Relaxed crystal structures

Rh2CoSb (I4/mmm), relaxed in r2SCAN:
{"group": "I4/mmm", "cell": {"a": 4.026, "c": 7.189}, "sites": [["Rh", "4d", 0, 0.5, 0.25], ["Co", "2a", 0, 0, 0], ["Sb", "2b", 0, 0, 0.5]]}

LiIr2Sn (Fm-3m), relaxed in r2SCAN:
{"group": "Fm-3m", "cell": {"a": 6.164}, "sites": [["Ir", "8c", 0.25, 0.25, 0.25], ["Li", "4a", 0, 0, 0], ["Sn", "4b", 0.5, 0.5, 0.5]]}

Os2MnSb (Fm-3m), relaxed in r2SCAN:
{"group": "Fm-3m", "cell": {"a": 6.241}, "sites": [["Os", "8c", 0.25, 0.25, 0.25], ["Mn", "4a", 0, 0, 0], ["Sb", "4b", 0.5, 0.5, 0.5]]}

Ru2CrSb (Fm-3m), relaxed in r2SCAN:
{"group": "Fm-3m", "cell": {"a": 6.208}, "sites": [["Ru", "8c", 0.25, 0.25, 0.25], ["Cr", "4a", 0, 0, 0], ["Sb", "4b", 0.5, 0.5, 0.5]]}

Ru2SbP (Pmn21), relaxed in r2SCAN:
{"group": "Pmn2_1", "cell": {"a": 3.36, "b": 5.919, "c": 6.383}, "sites": [["Ru", "2a", 0, 0.7738, 0.2], ["Ru", "2a", 0, 0.2276, 0.2952], ["P", "2a", 0, 0.9465, 0.5719], ["Sb", "2a", 0, 0.446, 0.9319]]}

Ru2TiSb (I4/mmm), relaxed in r2SCAN:
{"group": "I4/mmm", "cell": {"a": 4.238, "c": 6.842}, "sites": [["Ru", "4d", 0, 0.5, 0.25], ["Ti", "2a", 0, 0, 0], ["Sb", "2b", 0, 0, 0.5]]}
